Relaxed structures from a DFT study of NO adsorbed on Si(100)-(2×1), with one Cl on each dimer atom

They can include metastable forms and reference structures, such as a clean host or a free molecule. Learned potentials proposed many of the starting structures, and made any amorphous part.

A slab (Cl8H16NOSi56, net moment 1 μB), relaxed in r2SCAN+rVV10 with the first 32 atoms held:
82
Lattice="10.8715 0 0 0 10.8715 0 0 0 28" pbc="T T F"
H 0.805 0.805 5.004
H 6.24 0.804 5
H 1.913 1.913 5.004
H 7.35 1.914 5
H 3.523 3.523 5.004
H 8.958 3.522 5
H 4.63 4.63 5.004
H 10.068 4.632 5
H 0.804 6.24 5
H 6.241 6.241 5.004
H 7.348 7.348 5.004
H 1.914 7.35 5
H 3.522 8.958 5
H 8.959 8.959 5.004
H 4.632 10.068 5
H 10.066 10.066 5.004
Si 0 0 5.927
Si 5.436 0 5.927
Si 2.718 2.718 5.927
Si 8.154 2.718 5.927
Si 0 5.436 5.927
Si 5.436 5.436 5.927
Si 2.718 8.154 5.927
Si 8.154 8.154 5.927
Si 4.077 1.359 7.286
Si 9.513 1.359 7.286
Si 1.359 4.077 7.286
Si 6.795 4.077 7.286
Si 4.077 6.795 7.286
Si 9.513 6.795 7.286
Si 1.359 9.513 7.286
Si 6.795 9.513 7.286
Si 8.132 0.022 8.643
Si 5.457 2.696 8.643
Si 10.85 2.74 8.643
Si 8.176 5.414 8.643
Si 2.696 5.457 8.643
Si 0.022 8.132 8.643
Si 5.414 8.176 8.643
Si 2.74 10.85 8.643
Si 1.359 1.36 9.923
Si 4.077 4.077 9.923
Si 6.795 6.795 9.921
Si 9.512 9.512 9.921
Si 6.795 1.359 10.077
Si 9.513 4.077 10.077
Si 1.359 6.794 10.077
Si 4.077 9.513 10.077
Si -0.001 0 11.242
Si 2.718 2.719 11.246
Si 5.437 5.436 11.242
Si 8.154 8.154 11.244
Si 5.436 0.001 11.474
Si 8.154 2.718 11.473
Si 0.001 5.435 11.475
Si 2.718 8.154 11.473
Si 9.579 1.293 12.723
Si 4.011 1.425 12.727
Si 1.425 4.011 12.729
Si 6.729 4.143 12.723
Si 4.143 6.729 12.723
Si 9.447 6.86 12.724
Si 6.86 9.447 12.724
Si 1.293 9.578 12.723
Si 2.214 0.502 13.938
Si 0.502 2.214 13.94
Si 4.933 3.223 13.938
Si 3.222 4.935 13.94
Si 7.65 5.94 13.937
Si 5.94 7.651 13.937
Si 10.368 8.658 13.937
Si 8.657 10.368 13.937
Cl 5.447 2.722 15.868
Cl 10.857 2.711 15.869
Cl 8.146 5.445 15.873
Cl 2.726 5.452 15.868
Cl 5.446 8.147 15.873
Cl 10.862 8.162 15.873
Cl 2.717 10.857 15.867
Cl 8.16 10.862 15.873
N 2.673 2.768 18.02
O 3.317 2.053 18.642

A slab (Cl8H16NOSi56, net moment 1 μB), relaxed in r2SCAN+rVV10 with the first 32 atoms held:
82
Lattice="10.8715 0 0 0 10.8715 0 0 0 28" pbc="T T F"
H 0.805 0.805 5.004
H 6.24 0.804 5
H 1.913 1.913 5.004
H 7.35 1.914 5
H 3.523 3.523 5.004
H 8.958 3.522 5
H 4.63 4.63 5.004
H 10.068 4.632 5
H 0.804 6.24 5
H 6.241 6.241 5.004
H 7.348 7.348 5.004
H 1.914 7.35 5
H 3.522 8.958 5
H 8.959 8.959 5.004
H 4.632 10.068 5
H 10.066 10.066 5.004
Si 0 0 5.927
Si 5.436 0 5.927
Si 2.718 2.718 5.927
Si 8.154 2.718 5.927
Si 0 5.436 5.927
Si 5.436 5.436 5.927
Si 2.718 8.154 5.927
Si 8.154 8.154 5.927
Si 4.077 1.359 7.286
Si 9.513 1.359 7.286
Si 1.359 4.077 7.286
Si 6.795 4.077 7.286
Si 4.077 6.795 7.286
Si 9.513 6.795 7.286
Si 1.359 9.513 7.286
Si 6.795 9.513 7.286
Si 8.139 0.007 8.642
Si 5.457 2.699 8.637
Si 10.859 2.736 8.638
Si 8.165 5.422 8.641
Si 2.699 5.459 8.648
Si 2.731 10.86 8.63
Si 0.024 8.13 8.655
Si 5.415 8.173 8.652
Si 1.35 1.344 9.93
Si 4.081 4.077 9.925
Si 6.776 6.776 9.949
Si 9.499 9.495 9.946
Si 9.524 4.088 10.045
Si 6.805 1.359 10.05
Si 1.376 6.803 10.095
Si 4.082 9.552 10.055
Si 2.714 2.717 11.232
Si 5.435 5.398 11.287
Si 8.113 8.145 11.281
Si 10.866 10.853 11.268
Si 8.203 2.688 11.417
Si 5.426 0.038 11.463
Si 10.848 5.447 11.469
Si 2.736 8.218 11.461
Si 9.566 1.276 12.741
Si 3.992 1.448 12.729
Si 1.353 3.948 12.68
Si 6.813 4.069 12.685
Si 4.129 6.772 12.682
Si 6.84 9.497 12.698
Si 9.434 6.873 12.755
Si 1.289 9.568 12.759
Si 2.225 0.488 13.947
Si 2.868 5.217 13.885
Si 0.499 2.17 13.965
Si 5.195 3.016 14.017
Si 7.765 5.775 13.985
Si 10.335 8.68 13.969
Si 8.621 10.361 13.951
Si 5.626 6.671 14.512
N 4.19 4.325 14.577
O 5.029 5.285 15.311
Cl 1.888 6.159 15.414
Cl 5.992 2.108 15.658
Cl 8.523 5.104 15.78
Cl 0.13 2.65 15.927
Cl 8.299 10.776 15.935
Cl 2.76 10.856 15.869
Cl 5.604 8.113 15.957
Cl 10.625 8.388 15.983

A slab (Cl8H16NOSi56, net moment 1 μB), relaxed in r2SCAN+rVV10 with the first 32 atoms held:
82
Lattice="10.8715 0 0 0 10.8715 0 0 0 28" pbc="T T F"
H 0.805 0.805 5.004
H 6.24 0.804 5
H 1.913 1.913 5.004
H 7.35 1.914 5
H 3.523 3.523 5.004
H 8.958 3.522 5
H 4.63 4.63 5.004
H 10.068 4.632 5
H 0.804 6.24 5
H 6.241 6.241 5.004
H 7.348 7.348 5.004
H 1.914 7.35 5
H 3.522 8.958 5
H 8.959 8.959 5.004
H 4.632 10.068 5
H 10.066 10.066 5.004
Si 0 0 5.927
Si 5.436 0 5.927
Si 2.718 2.718 5.927
Si 8.154 2.718 5.927
Si 0 5.436 5.927
Si 5.436 5.436 5.927
Si 2.718 8.154 5.927
Si 8.154 8.154 5.927
Si 4.077 1.359 7.286
Si 9.513 1.359 7.286
Si 1.359 4.077 7.286
Si 6.795 4.077 7.286
Si 4.077 6.795 7.286
Si 9.513 6.795 7.286
Si 1.359 9.513 7.286
Si 6.795 9.513 7.286
Si 8.132 0.022 8.643
Si 5.458 2.696 8.643
Si 10.85 2.74 8.643
Si 8.176 5.414 8.643
Si 2.696 5.458 8.643
Si 0.022 8.132 8.643
Si 5.414 8.176 8.643
Si 2.74 10.85 8.643
Si 1.359 1.359 9.922
Si 4.077 4.077 9.922
Si 6.795 6.795 9.922
Si 9.513 9.513 9.922
Si 6.795 1.359 10.077
Si 9.513 4.077 10.077
Si 1.359 6.795 10.077
Si 4.077 9.513 10.077
Si 0 0 11.244
Si 2.718 2.718 11.244
Si 5.436 5.436 11.244
Si 8.154 8.154 11.244
Si 5.436 0 11.474
Si 8.154 2.718 11.474
Si 0 5.436 11.474
Si 2.718 8.154 11.473
Si 9.578 1.294 12.725
Si 4.012 1.425 12.725
Si 1.424 4.011 12.724
Si 6.729 4.143 12.725
Si 4.143 6.729 12.723
Si 9.447 6.86 12.725
Si 6.861 9.448 12.724
Si 1.294 9.578 12.724
Si 2.214 0.504 13.937
Si 0.504 2.215 13.937
Si 4.932 3.222 13.938
Si 3.221 4.933 13.936
Si 7.65 5.94 13.938
Si 5.939 7.651 13.936
Si 10.369 8.658 13.937
Si 8.657 10.368 13.938
Cl 2.705 0.006 15.875
Cl 0.008 2.712 15.873
Cl 5.427 2.725 15.874
Cl 2.727 5.434 15.872
Cl 8.147 5.445 15.874
Cl 5.438 8.145 15.872
Cl 10.867 8.168 15.875
Cl 8.16 10.864 15.873
O 3.021 7.841 18.212
N 2.225 8.659 18.311
